Relaxed crystal structures

SrMg2Cu2 (C2/m), relaxed in r2SCAN:
{"group": "C2/m", "cell": {"a": 10.873, "b": 4.187, "c": 5.209, "beta": 104.12}, "sites": [["Sr", "2a", 0, 0, 0], ["Mg", "4i", 0.3404, 0, 0.4206], ["Cu", "4i", 0.2672, 0, 0.8883]]}

In2SnTe (P-4m2), relaxed in r2SCAN:
{"group": "P-4m2", "cell": {"a": 4.776, "c": 6.413}, "sites": [["In", "2g", 0, 0.5, 0.2247], ["Sn", "1a", 0, 0, 0], ["Te", "1c", 0.5, 0.5, 0.5]]}

Sr3Ge2As4 (C2/c), relaxed in r2SCAN:
{"group": "C2/c", "cell": {"a": 9.364, "b": 17.081, "c": 7.455, "beta": 122.29}, "sites": [["Sr", "4e", 0, 0.0601, 0.25], ["Sr", "4e", 0, 0.5645, 0.25], ["Sr", "4e", 0, 0.8149, 0.25], ["Ge", "8f", 0.1549, 0.3229, 0.3444], ["As", "8f", 0.2494, 0.437, 0.2503], ["As", "8f", 0.2464, 0.1962, 0.2745]]}
